Relaxed surfaces of OsPt15Co16 (P4/mmm)

Miller indices refer to the conventional cell with roughly a = 7.6 Å, c = 7.4 Å. A slab's termination, or an adsorbate's site, needn't be the most stable one. Unless it was free, the lattice is the bulk crystal's, which may come from another functional.

A (111) slab (48 Co, 3 Os and 45 Pt atoms, net moment 120.1 μB), relaxed in r2SCAN with the first 32 atoms held:
96
Lattice="10.6191 0 0 5.2171 9.2491 0 0 0 25.286" pbc="T T F"
Co 10.649 4.696 11.537
Co 9.322 6.968 11.537
Co 8.062 0.049 11.568
Pt 0.092 0.054 11.562
Co 2.742 0.059 11.555
Pt 5.402 0.054 11.562
Co 1.398 2.359 11.555
Pt 4.052 2.366 11.563
Co 6.699 2.389 11.587
Pt 9.364 2.361 11.562
Pt 2.701 4.679 11.562
Co 5.373 4.661 11.587
Pt 8.011 4.679 11.562
Co 4.004 6.998 11.568
Pt 6.657 6.996 11.562
Pt 11.969 6.991 11.561
Pt 1.44 0.841 13.73
Pt 6.752 0.843 13.735
Co 9.406 0.834 13.731
Co 4.104 0.874 13.749
Co 2.778 3.146 13.749
Os 5.402 3.155 13.735
Co 8.026 3.164 13.722
Pt 10.711 3.155 13.735
Co 6.699 5.436 13.722
Pt 4.052 5.467 13.735
Pt 9.364 5.469 13.741
Co 12.017 5.476 13.74
Co 5.348 7.782 13.731
Pt 8.011 7.78 13.735
Co 10.673 7.777 13.74
Pt 13.32 7.78 13.735
Pt 1.352 0.79 7.195
Pt 6.65 0.789 7.215
Pt 5.241 3.061 7.211
Pt 10.591 3.1 7.234
Pt 3.955 5.405 7.215
Pt 9.24 5.396 7.218
Pt 7.904 7.702 7.234
Pt 13.251 7.739 7.212
Co 4.069 0.756 7.281
Co 9.349 0.851 7.325
Co 7.995 3.094 7.274
Co 2.657 3.173 7.281
Co 6.623 5.444 7.274
Co 11.946 5.481 7.345
Co 5.335 7.725 7.325
Co 10.643 7.712 7.345
Pt 2.719 1.588 9.378
Co 5.395 1.603 9.375
Pt 8.02 1.583 9.418
Co 10.714 1.585 9.363
Co 4.047 3.911 9.375
Pt 6.678 3.9 9.372
Pt 11.993 3.897 9.402
Co 9.359 3.955 9.404
Pt 5.319 6.208 9.418
Co 8.043 6.209 9.404
Os 10.627 6.207 9.395
Co 13.277 6.234 9.353
Pt 9.286 8.531 9.402
Co 11.953 8.502 9.353
Pt 14.6 8.527 9.413
Co 6.645 8.553 9.363
Pt 2.79 1.63 15.893
Pt 8.1 1.627 15.89
Co 10.753 1.591 15.943
Co 5.389 1.675 15.884
Co 4.107 3.871 15.884
Pt 6.758 3.947 15.913
Pt 12.05 3.936 15.896
Pt 10.682 6.239 15.918
Pt 5.396 6.256 15.89
Co 13.322 6.269 15.942
Co 12.005 8.523 15.942
Co 6.669 8.584 15.943
Pt 9.349 8.562 15.896
Pt 14.66 8.562 15.887
Co 9.393 3.916 15.96
Co 8.026 6.257 15.96
Os 0.206 0.12 18.002
Co 2.753 0.148 17.99
Co 8.095 0.078 17.979
Co 1.482 2.325 17.99
Co 6.801 2.392 18.025
Co 10.753 4.65 18.013
Co 5.424 4.748 18.025
Co 4.045 7.012 17.979
Co 9.333 7.081 18.013
Pt 5.508 0.123 18.058
Pt 9.465 2.398 18.11
Pt 4.206 2.457 18.102
Pt 2.813 4.736 18.058
Pt 8.161 4.766 18.11
Pt 12.052 7.039 18.123
Pt 6.739 7.065 18.11

A (100) slab (32 Co, 2 Os and 30 Pt atoms, net moment 80.9 μB), relaxed in r2SCAN with the first 32 atoms held:
64
Lattice="7.4432 0 0 0 7.5739 0 0 0 27.6436" pbc="T T F"
Co 1.851 0 10.953
Co 5.592 0 10.953
Pt 0 1.893 10.986
Pt 3.722 1.898 10.991
Co 1.859 3.787 10.996
Co 5.584 3.787 10.996
Pt 0 5.681 10.986
Pt 3.722 5.676 10.991
Pt 0 0 12.88
Pt 3.722 0 12.88
Co 1.859 1.903 12.88
Co 5.584 1.903 12.88
Pt 0 3.787 12.88
Pt 3.722 3.787 12.88
Co 1.859 5.671 12.88
Co 5.584 5.671 12.88
Co 1.851 0 14.806
Co 5.592 0 14.806
Pt 0 1.893 14.774
Pt 3.722 1.898 14.769
Co 1.859 3.787 14.764
Co 5.584 3.787 14.764
Pt 0 5.681 14.774
Pt 3.722 5.676 14.769
Os 0 0 16.667
Pt 3.722 0 16.667
Co 1.851 1.86 16.667
Co 5.592 1.86 16.667
Pt 0 3.787 16.667
Pt 3.722 3.787 16.667
Co 1.851 5.714 16.667
Co 5.592 5.714 16.667
Pt 0 1.868 7.194
Pt 3.722 1.897 7.177
Pt 0 5.706 7.194
Pt 3.722 5.676 7.177
Co 1.849 0 7.293
Co 5.594 0 7.293
Co 1.868 3.787 7.267
Co 5.575 3.787 7.267
Os 0 0 9.082
Pt 3.722 0 9.083
Co 1.857 1.853 9.052
Co 5.586 1.853 9.052
Pt 0 3.787 9.07
Pt 3.722 3.787 9.085
Co 1.857 5.721 9.052
Co 5.586 5.721 9.052
Co 1.849 0 18.528
Co 5.594 0 18.528
Pt 0 1.904 18.566
Pt 3.722 1.908 18.576
Co 1.86 3.787 18.619
Co 5.583 3.787 18.619
Pt 0 5.67 18.566
Pt 3.722 5.666 18.576
Pt 0 0 20.43
Pt 3.722 0 20.431
Co 1.859 1.883 20.391
Co 5.584 1.883 20.391
Co 1.859 5.691 20.391
Co 5.584 5.691 20.391
Pt 0 3.787 20.494
Pt 3.722 3.787 20.483
